Relaxed structures: Pm-3m TbZn(110) on P42/mnm Ti2N(110)

6 cells of TbZn(110) on 5 of Ti2N(110), with [001] along [1-10]; the film is strained by +0.5% and −1.6% in the plane and +0.6% along its normal. The learned potential PET-MAD placed the film on the substrate, for up to three pairs of terminations. DFT then relaxed up to 6 Å on each side of the interface, with the rest of the substrate held and the rest of the film rigid, and the same atoms of each slab alone.

The interface (40 N, 30 Tb, 80 Ti and 30 Zn atoms), relaxed in r2SCAN+rVV10:
180
Lattice="0 6.9766 0 -15.1178 0 0 0 0 38.4" pbc="T T F"
N -12.096 6.972 6.83
N -9.073 6.972 6.83
N -6.049 6.972 6.83
N -3.026 6.972 6.83
N -0.002 6.972 6.83
Ti -13.607 1.412 7.049
Ti -10.583 1.412 7.049
Ti -7.56 1.412 7.049
Ti -4.536 1.412 7.049
Ti -1.512 1.412 7.049
N -13.607 3.483 7.032
N -10.584 3.483 7.032
N -7.56 3.483 7.032
N -4.537 3.483 7.032
N -1.513 3.483 7.032
Ti -13.606 5.556 7.049
Ti -10.582 5.556 7.049
Ti -7.559 5.556 7.049
Ti -4.535 5.556 7.049
Ti -1.511 5.556 7.049
Ti -12.094 3.485 8.3
Ti -9.071 3.485 8.3
Ti -6.047 3.485 8.3
Ti -3.024 3.485 8.3
Ti 0 3.485 8.3
Ti -12.094 6.972 8.99
Ti -9.071 6.972 8.99
Ti -6.047 6.972 8.99
Ti -3.024 6.972 8.99
Ti 0 6.972 8.99
Ti -13.606 2.065 10.404
Ti -10.583 2.065 10.404
Ti -7.559 2.065 10.404
Ti -4.536 2.065 10.404
Ti -1.512 2.065 10.404
N -12.095 3.486 10.382
N -9.072 3.486 10.382
N -6.048 3.486 10.382
N -3.024 3.486 10.382
N -0.001 3.486 10.382
Ti -13.606 4.904 10.406
Ti -10.583 4.904 10.406
Ti -7.559 4.904 10.406
Ti -4.536 4.904 10.406
Ti -1.512 4.904 10.406
N -13.606 6.972 10.412
N -10.582 6.972 10.412
N -7.559 6.972 10.412
N -4.535 6.972 10.412
N -1.512 6.972 10.412
Ti -12.094 0 11.801
Ti -9.071 0 11.801
Ti -6.047 0 11.801
Ti -3.024 0 11.801
Ti 0 0 11.801
Ti -12.094 3.488 12.451
Ti -9.071 3.488 12.451
Ti -6.047 3.488 12.451
Ti -3.024 3.488 12.451
Ti 0 3.488 12.451
N -12.094 0 13.87
N -9.071 0 13.87
N -6.047 0 13.87
N -3.024 0 13.87
N 0 0 13.87
Ti -13.606 1.419 13.87
Ti -10.582 1.419 13.87
Ti -7.559 1.419 13.87
Ti -4.535 1.419 13.87
Ti -1.512 1.419 13.87
N -13.606 3.488 13.87
N -10.582 3.488 13.87
N -7.559 3.488 13.87
N -4.535 3.488 13.87
N -1.512 3.488 13.87
Ti -13.606 5.558 13.87
Ti -10.582 5.558 13.87
Ti -7.559 5.558 13.87
Ti -4.535 5.558 13.87
Ti -1.512 5.558 13.87
Ti -12.089 3.455 15.281
Ti -9.076 3.455 15.281
Ti -6.045 3.456 15.267
Ti -3.023 3.468 15.288
Ti -0.002 3.458 15.268
Ti -3.023 0.03 15.949
Ti -12.087 0.076 15.939
Ti -9.079 0.076 15.939
Ti -6.04 0.059 15.934
Ti -0.008 0.058 15.934
Ti -13.592 4.948 17.189
Ti -7.572 4.947 17.188
N -15.114 3.513 17.289
N -12.08 3.523 17.334
N -9.083 3.523 17.335
N -6.051 3.511 17.286
N -3.022 3.493 17.338
Ti -10.582 4.943 17.258
Ti -4.526 4.923 17.282
Ti -1.519 4.924 17.287
N -13.592 0.045 17.408
N -10.584 0.037 17.398
N -7.573 0.043 17.406
N -4.526 0.019 17.426
N -1.521 0.02 17.424
Ti -13.598 2.113 17.384
Ti -10.582 2.119 17.434
Ti -7.566 2.112 17.388
Ti -4.553 2.09 17.385
Ti -1.493 2.091 17.386
Ti -15.105 6.874 18.737
Ti -6.062 6.866 18.739
Ti -12.068 6.914 18.775
Ti -9.098 6.916 18.771
Ti -3.023 6.929 18.811
Ti -6.126 3.903 19.246
Ti -15.021 3.907 19.253
Ti -3.031 3.438 19.352
Ti -12.181 3.881 19.35
Ti -8.98 3.884 19.351
Zn -13.452 6.255 21.004
Zn -7.779 6.26 21.013
Tb -10.575 1.745 21.238
Tb -5.84 1.677 21.231
Tb -0.342 1.682 21.248
Zn -3.089 0.609 21.426
Tb -1.084 5.323 21.542
Tb -10.603 5.344 21.617
Tb -5.056 5.342 21.572
Zn -13.444 3.703 21.663
Zn -7.774 3.717 21.676
Zn -3.134 3.196 21.903
Zn -5.569 3.353 23.861
Zn -0.483 3.397 23.893
Zn -5.562 0.104 24.035
Zn -0.509 0.057 24.037
Tb -13.086 1.72 24.002
Tb -8.118 1.728 24.022
Zn -10.599 0.035 24.127
Zn -10.602 3.473 24.14
Tb -13.166 5.256 24.072
Tb -8.025 5.262 24.083
Tb -3.021 1.66 24.177
Tb -3.053 5.206 24.197
Zn -13.122 0.003 26.599
Zn -8.083 0.003 26.599
Zn -3.044 0.003 26.599
Tb -10.603 1.747 26.599
Tb -5.564 1.747 26.599
Tb -0.524 1.747 26.599
Zn -13.122 3.491 26.599
Zn -8.083 3.491 26.599
Zn -3.044 3.491 26.599
Tb -10.603 5.235 26.599
Tb -5.564 5.235 26.599
Tb -0.524 5.235 26.599
Tb -13.122 1.747 29.106
Tb -8.082 1.747 29.106
Tb -3.043 1.747 29.106
Tb -13.122 5.235 29.106
Tb -8.082 5.235 29.106
Tb -3.043 5.235 29.106
Zn -10.597 0.003 29.161
Zn -5.557 0.003 29.161
Zn -0.518 0.003 29.161
Zn -10.597 3.491 29.161
Zn -5.557 3.491 29.161
Zn -0.518 3.491 29.161
Zn -13.123 0 31.576
Zn -8.084 0 31.576
Zn -3.044 0 31.576
Tb -10.6 1.742 31.628
Tb -5.561 1.742 31.628
Tb -0.521 1.742 31.628
Zn -13.123 3.488 31.576
Zn -8.084 3.488 31.576
Zn -3.044 3.488 31.576
Tb -10.6 5.231 31.628
Tb -5.561 5.231 31.628
Tb -0.521 5.231 31.628

The strained slab of Pm-3m TbZn(110) alone (30 Tb and 30 Zn atoms), relaxed in r2SCAN+rVV10:
60
Lattice="0 6.9766 0 -15.1178 0 0 0 0 24" pbc="T T F"
Zn -13.128 0.035 7.028
Zn -8.089 0.06 7.028
Zn -3.05 0.054 7.028
Tb -10.612 1.794 7.027
Tb -5.567 1.794 7.025
Tb -0.525 1.794 7.028
Zn -8.089 3.529 7.028
Zn -3.049 3.535 7.028
Zn -13.128 3.554 7.028
Tb -10.603 5.282 7.026
Tb -5.569 5.283 7.028
Tb -0.533 5.282 7.026
Zn -10.607 0.05 9.454
Zn -0.529 0.048 9.454
Zn -5.568 0.054 9.454
Tb -13.128 1.795 9.471
Tb -8.089 1.795 9.478
Tb -3.047 1.795 9.476
Zn -10.607 3.539 9.454
Zn -5.568 3.535 9.453
Zn -0.529 3.541 9.454
Tb -13.127 5.284 9.48
Tb -8.087 5.284 9.473
Tb -3.05 5.284 9.475
Zn -13.13 0.051 12.005
Zn -8.091 0.051 12.005
Zn -3.051 0.051 12.005
Tb -10.61 1.796 12.005
Tb -5.571 1.796 12.005
Tb -0.532 1.796 12.005
Zn -13.13 3.54 12.005
Zn -8.091 3.54 12.005
Zn -3.051 3.54 12.005
Tb -10.61 5.284 12.005
Tb -5.571 5.284 12.005
Tb -0.532 5.284 12.005
Tb -13.129 1.796 14.512
Tb -8.09 1.796 14.512
Tb -3.051 1.796 14.512
Tb -13.129 5.284 14.512
Tb -8.09 5.284 14.512
Tb -3.051 5.284 14.512
Zn -10.604 0.052 14.567
Zn -5.565 0.052 14.567
Zn -0.526 0.052 14.567
Zn -10.604 3.54 14.567
Zn -5.565 3.54 14.567
Zn -0.526 3.54 14.567
Zn -13.131 0.049 16.982
Zn -8.091 0.049 16.982
Zn -3.052 0.049 16.982
Tb -10.608 1.791 17.033
Tb -5.568 1.791 17.033
Tb -0.529 1.791 17.033
Zn -13.131 3.537 16.982
Zn -8.091 3.537 16.982
Zn -3.052 3.537 16.982
Tb -10.608 5.28 17.033
Tb -5.568 5.28 17.033
Tb -0.529 5.28 17.033

The interface (40 N, 30 Tb, 80 Ti and 30 Zn atoms), relaxed in r2SCAN+rVV10:
180
Lattice="0 6.9766 0 -15.1178 0 0 0 0 38.4" pbc="T T F"
Ti -12.094 6.96 6.621
Ti -9.07 6.96 6.621
Ti -6.047 6.96 6.621
Ti -3.023 6.96 6.621
Ti 0 6.96 6.621
N -12.094 3.478 7.896
N -9.071 3.478 7.896
N -6.047 3.478 7.896
N -3.024 3.478 7.896
N 0 3.478 7.896
N -13.606 6.969 7.911
N -10.582 6.969 7.911
N -7.559 6.969 7.911
N -4.535 6.969 7.911
N -1.512 6.969 7.911
Ti -13.606 2.092 7.989
Ti -10.583 2.092 7.989
Ti -7.559 2.092 7.989
Ti -4.536 2.092 7.989
Ti -1.512 2.092 7.989
Ti -13.605 4.868 7.993
Ti -10.581 4.868 7.993
Ti -7.558 4.868 7.993
Ti -4.534 4.868 7.993
Ti -1.511 4.868 7.993
Ti -12.094 6.971 9.352
Ti -9.071 6.971 9.352
Ti -6.047 6.971 9.352
Ti -3.024 6.971 9.352
Ti 0 6.971 9.352
Ti -12.095 3.485 10.022
Ti -9.071 3.485 10.022
Ti -6.048 3.485 10.022
Ti -3.024 3.485 10.022
Ti 0 3.485 10.022
Ti -13.606 1.411 11.421
Ti -10.582 1.411 11.421
Ti -7.559 1.411 11.421
Ti -4.535 1.411 11.421
Ti -1.512 1.411 11.421
N -13.606 3.483 11.43
N -10.582 3.483 11.43
N -7.559 3.483 11.43
N -4.535 3.483 11.43
N -1.512 3.483 11.43
Ti -13.606 5.558 11.421
Ti -10.582 5.558 11.421
Ti -7.559 5.558 11.421
Ti -4.535 5.558 11.421
Ti -1.512 5.558 11.421
N -12.094 6.974 11.417
N -9.071 6.974 11.417
N -6.047 6.974 11.417
N -3.023 6.974 11.417
N 0 6.974 11.417
Ti -12.094 3.488 12.828
Ti -9.071 3.488 12.828
Ti -6.047 3.488 12.828
Ti -3.024 3.488 12.828
Ti 0 3.488 12.828
Ti -12.094 0 13.478
Ti -9.071 0 13.478
Ti -6.047 0 13.478
Ti -3.024 0 13.478
Ti 0 0 13.478
N -13.62 0.003 14.894
N -10.573 0.002 14.887
N -7.552 0.002 14.911
N -4.552 0.002 14.898
N -1.5 0.002 14.894
Ti -13.611 2.071 14.886
Ti -10.578 2.071 14.899
Ti -7.554 2.069 14.897
Ti -4.539 2.073 14.904
Ti -1.512 2.074 14.896
N -12.093 3.49 14.877
N -9.067 3.49 14.887
N -6.047 3.49 14.898
N -3.026 3.491 14.893
N -0.002 3.49 14.887
Ti -13.611 4.911 14.885
Ti -10.578 4.91 14.897
Ti -7.554 4.912 14.895
Ti -4.54 4.909 14.902
Ti -1.512 4.908 14.895
Ti -12.099 0.003 16.268
Ti -9.064 0.003 16.319
Ti -3.025 0.004 16.264
Ti 0 0.004 16.341
Ti -6.056 0.003 16.358
Ti -12.108 3.495 16.925
Ti -9.053 3.495 16.944
Ti -0.003 3.495 16.946
Ti -6.044 3.495 16.969
Ti -3.022 3.495 16.959
Ti -10.612 1.42 18.23
Ti -10.612 5.571 18.23
N -3.018 0.009 18.32
N -13.597 3.495 18.34
N -10.58 3.495 18.319
N -12.085 0.008 18.378
Ti -13.586 1.383 18.389
Ti -4.503 1.399 18.36
Ti -1.529 1.393 18.36
N -7.565 3.495 18.371
N -4.522 3.497 18.391
N -1.508 3.498 18.37
Ti -13.587 5.607 18.384
Ti -4.504 5.594 18.358
Ti -1.529 5.602 18.357
N -9.127 0.008 18.487
N -0.005 0.01 18.54
Ti -7.583 1.38 18.458
Ti -7.581 5.611 18.456
N -6.028 0.009 18.551
Ti -15.072 3.507 19.645
Ti -12.094 3.501 19.654
Ti -9.087 3.499 19.682
Ti -6.073 3.503 19.683
Ti -2.994 3.496 19.725
Tb -9.992 0 20.893
Tb -5.742 0.002 21.011
Tb -0.147 6.973 21.012
Zn -2.904 1.331 21.19
Zn -2.901 5.639 21.222
Zn -13.103 1.974 21.523
Zn -7.772 2.057 21.531
Zn -7.77 4.936 21.53
Zn -13.11 5.011 21.526
Tb -0.622 3.471 22.147
Tb -10.439 3.492 22.223
Tb -5.102 3.48 22.166
Tb -12.886 0.01 23.928
Tb -2.874 0.032 23.923
Tb -7.932 0.013 23.951
Zn -0.31 1.499 24.216
Tb -12.986 3.499 24.227
Tb -7.849 3.502 24.237
Zn -5.403 5.461 24.249
Zn -0.315 5.494 24.208
Zn -5.409 1.538 24.257
Zn -10.417 1.578 24.336
Tb -2.846 3.525 24.341
Zn -10.415 5.423 24.33
Tb -10.418 0.01 26.741
Tb -5.379 0.01 26.741
Tb -0.34 0.01 26.741
Zn -12.938 1.754 26.741
Zn -7.898 1.754 26.741
Zn -2.859 1.754 26.741
Tb -10.418 3.498 26.741
Tb -5.379 3.498 26.741
Tb -0.34 3.498 26.741
Zn -12.938 5.242 26.741
Zn -7.898 5.242 26.741
Zn -2.859 5.242 26.741
Tb -12.937 0.01 29.247
Tb -7.898 0.01 29.247
Tb -2.858 0.01 29.247
Tb -12.937 3.498 29.247
Tb -7.898 3.498 29.247
Tb -2.858 3.498 29.247
Zn -10.412 1.755 29.303
Zn -5.373 1.755 29.303
Zn -0.333 1.755 29.303
Zn -10.412 5.243 29.303
Zn -5.373 5.243 29.303
Zn -0.333 5.243 29.303
Zn -12.938 1.751 31.718
Zn -7.899 1.751 31.718
Zn -2.86 1.751 31.718
Zn -12.938 5.24 31.718
Zn -7.899 5.24 31.718
Zn -2.86 5.24 31.718
Tb -10.415 0.006 31.769
Tb -5.376 0.006 31.769
Tb -0.337 0.006 31.769
Tb -10.415 3.494 31.769
Tb -5.376 3.494 31.769
Tb -0.337 3.494 31.769

The interface (40 N, 30 Tb, 80 Ti and 30 Zn atoms), relaxed in r2SCAN+rVV10:
180
Lattice="0 6.9766 0 -15.1178 0 0 0 0 38.4" pbc="T T F"
Ti -12.098 3.486 6.769
Ti -9.075 3.486 6.769
Ti -6.051 3.486 6.769
Ti -3.028 3.486 6.769
Ti -0.004 3.486 6.769
Ti -12.095 6.971 7.287
Ti -9.072 6.971 7.287
Ti -6.048 6.971 7.287
Ti -3.025 6.971 7.287
Ti -0.001 6.971 7.287
N -13.607 6.974 8.597
N -10.583 6.974 8.597
N -7.56 6.974 8.597
N -4.536 6.974 8.597
N -1.512 6.974 8.597
Ti -13.606 2.069 8.726
Ti -10.582 2.069 8.726
Ti -7.559 2.069 8.726
Ti -4.535 2.069 8.726
Ti -1.511 2.069 8.726
Ti -13.607 4.905 8.732
Ti -10.583 4.905 8.732
Ti -7.56 4.905 8.732
Ti -4.536 4.905 8.732
Ti -1.512 4.905 8.732
N -12.095 3.488 8.754
N -9.071 3.488 8.754
N -6.048 3.488 8.754
N -3.024 3.488 8.754
N -0.001 3.488 8.754
Ti -12.095 0.003 10.087
Ti -9.072 0.003 10.087
Ti -6.048 0.003 10.087
Ti -3.024 0.003 10.087
Ti -0.001 0.003 10.087
Ti -12.095 3.489 10.775
Ti -9.071 3.489 10.775
Ti -6.048 3.489 10.775
Ti -3.024 3.489 10.775
Ti -0.001 3.489 10.775
N -12.094 0 12.16
N -9.071 0 12.16
N -6.047 0 12.16
N -3.024 0 12.16
N 0 0 12.16
Ti -13.606 1.419 12.16
Ti -10.582 1.419 12.16
Ti -7.559 1.419 12.16
Ti -4.535 1.419 12.16
Ti -1.512 1.419 12.16
N -13.606 3.488 12.16
N -10.582 3.488 12.16
N -7.559 3.488 12.16
N -4.535 3.488 12.16
N -1.512 3.488 12.16
Ti -13.606 5.558 12.16
Ti -10.582 5.558 12.16
Ti -7.559 5.558 12.16
Ti -4.535 5.558 12.16
Ti -1.512 5.558 12.16
Ti -12.094 3.488 13.579
Ti -9.071 3.488 13.579
Ti -6.047 3.488 13.579
Ti -3.024 3.488 13.579
Ti 0 3.488 13.579
Ti -12.094 0 14.229
Ti -9.071 0 14.229
Ti -6.047 0 14.229
Ti -3.024 0 14.229
Ti 0 0 14.229
N -13.614 0 15.643
N -10.568 0 15.647
N -7.573 0 15.647
N -4.528 0 15.643
Ti -13.609 2.069 15.648
Ti -10.577 2.067 15.629
Ti -7.565 2.067 15.629
Ti -4.532 2.069 15.648
Ti -1.512 2.071 15.648
N -12.094 3.488 15.643
N -6.048 3.488 15.643
Ti -13.609 4.907 15.648
Ti -10.577 4.909 15.629
Ti -7.565 4.909 15.629
Ti -4.532 4.907 15.648
Ti -1.512 4.905 15.648
N -1.512 0 15.656
N -15.114 3.488 15.665
N -9.071 3.488 15.655
N -3.027 3.488 15.665
Ti -12.085 0 17.026
Ti -6.057 0 17.026
Ti -9.071 -0.001 17.098
Ti -3.013 -0.001 17.068
Ti -0.011 0 17.069
Ti -12.058 3.488 17.739
Ti -6.084 3.488 17.739
Ti -9.071 3.488 17.755
Ti -2.968 3.487 17.769
Ti -0.055 3.487 17.768
Ti -13.577 1.41 18.966
Ti -4.564 1.411 18.963
N -13.591 3.487 18.98
N -4.551 3.487 18.979
Ti -13.577 5.564 18.965
Ti -4.564 5.564 18.963
N -6.022 -0.001 19.144
Ti -10.609 1.394 19.113
Ti -7.533 1.393 19.114
N -10.554 3.488 19.061
N -7.588 3.488 19.061
Ti -10.609 5.582 19.114
Ti -7.532 5.582 19.115
N -12.118 6.976 19.144
Ti -1.512 1.394 19.224
N -1.512 3.487 19.212
Ti -1.512 5.58 19.224
N -15.077 6.975 19.204
N -3.065 6.976 19.202
N -9.071 -0.001 19.253
Tb -9.072 3.487 21.042
Tb -14.597 3.487 21.069
Tb -3.562 3.486 21.075
Tb -14.212 6.975 21.583
Tb -3.943 6.975 21.577
Zn -11.768 1.796 21.677
Zn -6.386 1.792 21.681
Zn -11.769 5.175 21.676
Zn -6.385 5.178 21.681
Tb -9.074 6.976 21.709
Zn -1.519 1.562 21.994
Zn -1.52 5.409 21.994
Zn -14.137 1.832 23.943
Zn -4.012 1.811 23.949
Zn -14.136 5.137 23.943
Zn -4.012 5.158 23.948
Zn -9.072 1.972 24.066
Tb -11.671 3.483 24.107
Tb -6.47 3.484 24.107
Zn -9.072 4.996 24.066
Tb -1.521 3.484 24.226
Tb -11.563 6.972 24.186
Tb -6.591 6.972 24.187
Tb -1.509 6.972 24.346
Zn -11.595 1.74 26.682
Zn -6.556 1.74 26.682
Zn -1.516 1.74 26.682
Tb -14.115 3.484 26.682
Tb -9.075 3.484 26.682
Tb -4.036 3.484 26.682
Zn -11.595 5.229 26.682
Zn -6.556 5.229 26.682
Zn -1.516 5.229 26.682
Tb -14.115 6.973 26.682
Tb -9.075 6.973 26.682
Tb -4.036 6.973 26.682
Zn -14.108 1.741 29.243
Zn -9.069 1.741 29.243
Zn -4.03 1.741 29.243
Tb -11.594 3.484 29.188
Tb -6.555 3.484 29.188
Tb -1.516 3.484 29.188
Zn -14.108 5.229 29.243
Zn -9.069 5.229 29.243
Zn -4.03 5.229 29.243
Tb -11.594 6.973 29.188
Tb -6.555 6.973 29.188
Tb -1.516 6.973 29.188
Zn -11.596 1.738 31.659
Zn -6.556 1.738 31.659
Zn -1.517 1.738 31.659
Tb -14.112 3.48 31.71
Tb -9.073 3.48 31.71
Tb -4.033 3.48 31.71
Zn -11.596 5.226 31.659
Zn -6.556 5.226 31.659
Zn -1.517 5.226 31.659
Tb -14.112 6.969 31.71
Tb -9.073 6.969 31.71
Tb -4.033 6.969 31.71
